Relaxed structures: R-3m NaScO2(10-14) on F-43m InAs(110)

4 cells of NaScO2(10-14) on 3 of InAs(110), with [1-210] along [001]; the film is strained by −0.3% and −3.5% in the plane and +1.2% along its normal. The learned potential PET-MAD placed the film on the substrate, for up to three pairs of terminations. DFT then relaxed up to 6 Å on each side of the interface, with the rest of the substrate held and the rest of the film rigid, and the same atoms of each slab alone.

The interface (33 As, 33 In, 32 Na, 64 O and 32 Sc atoms), relaxed in r2SCAN+rVV10:
194
Lattice="0 6.0877 0 -12.914 0 0 0 0 56" pbc="T T F"
As -10.756 1.722 7.584
As -6.452 1.722 7.584
As -2.147 1.722 7.584
In -12.911 0.433 8.317
In -8.607 0.433 8.317
In -4.302 0.433 8.317
In -10.752 3.034 9.896
In -6.447 3.034 9.896
In -2.143 3.034 9.896
As -12.905 4.554 10.018
As -8.6 4.554 10.018
As -4.296 4.554 10.018
As -10.758 1.553 12.111
As -6.453 1.553 12.111
As -2.148 1.553 12.111
In -12.911 0.021 12.17
In -8.606 0.021 12.17
In -4.301 0.021 12.17
In -10.762 3.044 14.287
In -6.457 3.044 14.287
In -2.152 3.044 14.287
As -8.609 4.566 14.287
As -4.305 4.566 14.287
As 0 4.566 14.287
In -8.609 0 16.44
In -4.305 0 16.44
In 0 0 16.44
As -10.762 1.522 16.44
As -6.457 1.522 16.44
As -2.152 1.522 16.44
In -10.762 3.044 18.592
In -6.457 3.044 18.592
In -2.152 3.044 18.592
As -8.609 4.566 18.592
As -4.305 4.566 18.592
As 0 4.566 18.592
In -8.609 0 20.744
In -4.305 0 20.744
In 0 0 20.744
As -10.762 1.522 20.744
As -6.457 1.522 20.744
As -2.152 1.522 20.744
In -10.762 3.044 22.897
In -6.457 3.044 22.897
In -2.152 3.044 22.897
As -8.609 4.566 22.897
As -4.305 4.566 22.897
As 0 4.566 22.897
In -8.595 0.021 25.017
In -0.004 0.031 25.004
As -10.758 1.534 25.041
As -2.184 1.515 25.025
As -6.443 1.551 25.07
In -4.328 6.058 25.091
As -8.589 4.494 27.123
As -0.056 4.525 27.107
In -2.247 3.033 27.173
In -10.797 3.054 27.208
In -6.369 3.032 27.276
As -4.302 4.654 27.347
In -8.637 0.368 28.803
In -0.037 0.407 28.782
In -4.232 0.282 29.446
As -10.79 1.68 29.458
As -6.507 1.673 29.506
As -2.089 1.806 29.457
O -4.223 5.886 31.573
Na -2.176 4.293 31.945
Na -8.705 1.381 32.235
Sc -5.502 1.391 32.346
Na -2.203 1.363 32.273
O -4.108 2.856 32.265
Na -8.706 4.388 32.273
O -10.474 5.916 32.3
Sc -11.802 1.367 32.439
O -10.467 2.891 32.424
Sc -5.454 4.364 32.401
O -6.89 2.904 32.547
O -0.368 2.883 32.521
Sc -11.801 4.394 32.495
O -6.894 5.904 32.526
O -0.392 5.909 32.47
O -5.511 1.334 34.432
O -12.008 1.345 34.511
O -12.002 4.408 34.534
O -5.492 4.421 34.452
Na -3.727 2.877 34.611
Sc -0.545 2.876 34.605
Sc -6.993 5.923 34.617
Sc -0.553 5.918 34.594
Na -10.186 2.872 34.696
Sc -6.98 2.875 34.653
Na -10.18 5.928 34.661
Na -3.732 5.917 34.726
O -1.976 1.349 34.762
O -8.383 1.362 34.806
O -8.384 4.394 34.81
O -1.97 4.401 34.782
O -7.033 2.877 36.784
O -0.601 2.873 36.773
O -7.04 5.921 36.782
O -0.605 5.922 36.768
Na -11.727 1.35 36.91
Sc -8.48 1.353 36.939
Na -5.253 1.354 36.93
Sc -2.025 1.357 36.928
Na -11.727 4.401 36.915
Sc -8.481 4.402 36.936
Na -5.253 4.398 36.932
Sc -2.023 4.397 36.925
O -9.918 2.872 37.062
O -3.462 2.872 37.062
O -9.918 5.915 37.062
O -3.462 5.915 37.062
O -8.583 1.372 39.077
O -2.126 1.372 39.077
O -8.583 4.416 39.077
O -2.126 4.416 39.077
Sc -10.016 2.883 39.212
Na -6.788 2.882 39.212
Sc -3.559 2.883 39.212
Na -0.331 2.882 39.212
Sc -10.016 5.927 39.212
Na -6.788 5.926 39.212
Sc -3.559 5.927 39.212
Na -0.331 5.926 39.212
O -11.451 1.35 39.347
O -4.994 1.35 39.347
O -11.451 4.394 39.347
O -4.994 4.394 39.347
O -10.115 2.894 41.362
O -3.658 2.894 41.362
O -10.115 5.938 41.362
O -3.658 5.938 41.362
Sc -11.549 1.361 41.498
Na -8.321 1.36 41.498
Sc -5.092 1.361 41.498
Na -1.864 1.36 41.498
Sc -11.549 4.405 41.498
Na -8.321 4.404 41.498
Sc -5.092 4.405 41.498
Na -1.864 4.404 41.498
O -6.527 2.872 41.633
O -0.07 2.872 41.633
O -6.527 5.915 41.633
O -0.07 5.915 41.633
O -11.648 1.372 43.648
O -5.191 1.372 43.648
O -11.648 4.416 43.648
O -5.191 4.416 43.648
Na -9.854 2.882 43.784
Sc -6.624 2.883 43.784
Na -3.397 2.882 43.784
Sc -0.168 2.883 43.784
Na -9.854 5.926 43.784
Sc -6.624 5.927 43.784
Na -3.397 5.926 43.784
Sc -0.168 5.927 43.784
O -8.06 1.35 43.919
O -1.603 1.35 43.919
O -8.06 4.394 43.919
O -1.603 4.394 43.919
O -6.718 2.878 45.909
O -0.261 2.878 45.909
O -6.718 5.922 45.909
O -0.261 5.922 45.909
Na -11.402 1.358 46.042
Na -4.945 1.358 46.042
Na -11.402 4.402 46.042
Na -4.945 4.402 46.042
Sc -8.125 1.356 46.077
Sc -1.668 1.356 46.077
Sc -8.125 4.399 46.077
Sc -1.668 4.399 46.077
O -9.594 2.878 46.178
O -3.137 2.878 46.178
O -9.594 5.922 46.178
O -3.137 5.922 46.178
O -8.282 1.355 48.187
O -1.825 1.355 48.187
Sc -9.768 2.878 48.22
Sc -3.312 2.878 48.22
O -8.282 4.399 48.187
O -1.825 4.399 48.187
Sc -9.768 5.922 48.22
Sc -3.312 5.922 48.22
O -11.088 1.354 48.43
O -4.631 1.354 48.43
O -11.088 4.398 48.43
O -4.631 4.398 48.43
Na -12.905 2.877 48.47
Na -6.448 2.877 48.47
Na -12.905 5.921 48.47
Na -6.448 5.921 48.47

The strained slab of R-3m NaScO2(10-14) alone (32 Na, 64 O and 32 Sc atoms), relaxed in r2SCAN+rVV10:
128
Lattice="0 6.0877 0 -12.914 0 0 0 0 30.24" pbc="T T F"
Na -8.685 1.355 7.002
Na -2.228 1.355 7.01
O -10.501 2.877 7.032
O -4.044 2.877 7.032
Na -8.685 4.399 7.003
Na -2.228 4.4 6.999
O -10.501 5.921 7.032
O -4.044 5.921 7.033
Sc -11.825 1.355 7.246
Sc -5.368 1.355 7.246
Sc -11.825 4.399 7.246
Sc -5.368 4.399 7.246
O -6.851 2.877 7.274
O -0.394 2.877 7.274
O -6.851 5.921 7.274
O -0.394 5.921 7.274
O -11.993 1.355 9.286
O -5.536 1.355 9.286
O -11.992 4.399 9.286
O -5.536 4.399 9.286
Na -10.187 2.876 9.43
Sc -7.009 2.877 9.389
Na -3.73 2.877 9.43
Sc -0.552 2.877 9.389
Na -10.188 5.921 9.43
Sc -7.009 5.921 9.389
Na -3.731 5.919 9.43
Sc -0.552 5.921 9.389
O -8.415 1.355 9.556
O -1.958 1.355 9.555
O -8.415 4.399 9.556
O -1.958 4.399 9.556
O -7.069 2.877 11.546
O -0.612 2.877 11.546
O -7.069 5.921 11.546
O -0.612 5.921 11.546
Na -11.735 1.354 11.687
Sc -8.499 1.356 11.698
Na -5.278 1.354 11.686
Sc -2.042 1.356 11.697
Na -11.735 4.398 11.687
Sc -8.5 4.4 11.697
Na -5.279 4.397 11.687
Sc -2.042 4.4 11.697
O -9.937 2.872 11.825
O -3.48 2.872 11.825
O -9.937 5.916 11.825
O -3.48 5.916 11.825
O -8.601 1.373 13.84
O -2.144 1.373 13.84
O -8.601 4.416 13.84
O -2.144 4.416 13.84
Sc -10.035 2.883 13.976
Na -6.807 2.882 13.976
Sc -3.578 2.883 13.976
Na -0.35 2.882 13.976
Sc -10.035 5.927 13.976
Na -6.807 5.926 13.976
Sc -3.578 5.927 13.976
Na -0.35 5.926 13.976
O -11.47 1.35 14.111
O -5.013 1.35 14.111
O -11.47 4.394 14.111
O -5.013 4.394 14.111
O -10.134 2.894 16.126
O -3.677 2.894 16.126
O -10.134 5.938 16.126
O -3.677 5.938 16.126
Sc -11.567 1.361 16.262
Na -8.34 1.36 16.261
Sc -5.11 1.361 16.262
Na -1.883 1.36 16.261
Sc -11.567 4.405 16.262
Na -8.34 4.404 16.261
Sc -5.11 4.405 16.262
Na -1.883 4.404 16.261
O -6.546 2.872 16.397
O -0.089 2.872 16.397
O -6.546 5.916 16.397
O -0.089 5.916 16.397
O -11.667 1.373 18.412
O -5.21 1.373 18.412
O -11.667 4.416 18.412
O -5.21 4.416 18.412
Na -9.872 2.882 18.547
Sc -6.643 2.883 18.548
Na -3.415 2.882 18.547
Sc -0.186 2.883 18.548
Na -9.872 5.926 18.547
Sc -6.643 5.927 18.548
Na -3.415 5.926 18.547
Sc -0.186 5.927 18.548
O -8.078 1.35 18.683
O -1.621 1.35 18.683
O -8.078 4.394 18.683
O -1.621 4.394 18.683
O -6.737 2.878 20.672
O -0.28 2.878 20.672
O -6.737 5.922 20.672
O -0.28 5.922 20.672
Na -11.421 1.358 20.805
Sc -8.143 1.356 20.84
Na -4.964 1.358 20.805
Sc -1.686 1.356 20.84
Na -11.421 4.402 20.805
Sc -8.143 4.399 20.84
Na -4.964 4.402 20.805
Sc -1.686 4.399 20.84
O -9.613 2.878 20.942
O -3.156 2.878 20.942
O -9.613 5.922 20.942
O -3.156 5.922 20.942
O -8.3 1.355 22.95
O -1.843 1.355 22.95
Sc -9.787 2.878 22.983
Sc -3.33 2.878 22.983
O -8.3 4.399 22.95
O -1.843 4.399 22.95
Sc -9.787 5.922 22.983
Sc -3.33 5.922 22.983
O -11.107 1.354 23.193
O -4.65 1.354 23.193
Na -6.466 2.877 23.233
Na -0.009 2.877 23.233
O -11.107 4.398 23.193
O -4.65 4.398 23.193
Na -6.466 5.921 23.233
Na -0.009 5.921 23.233
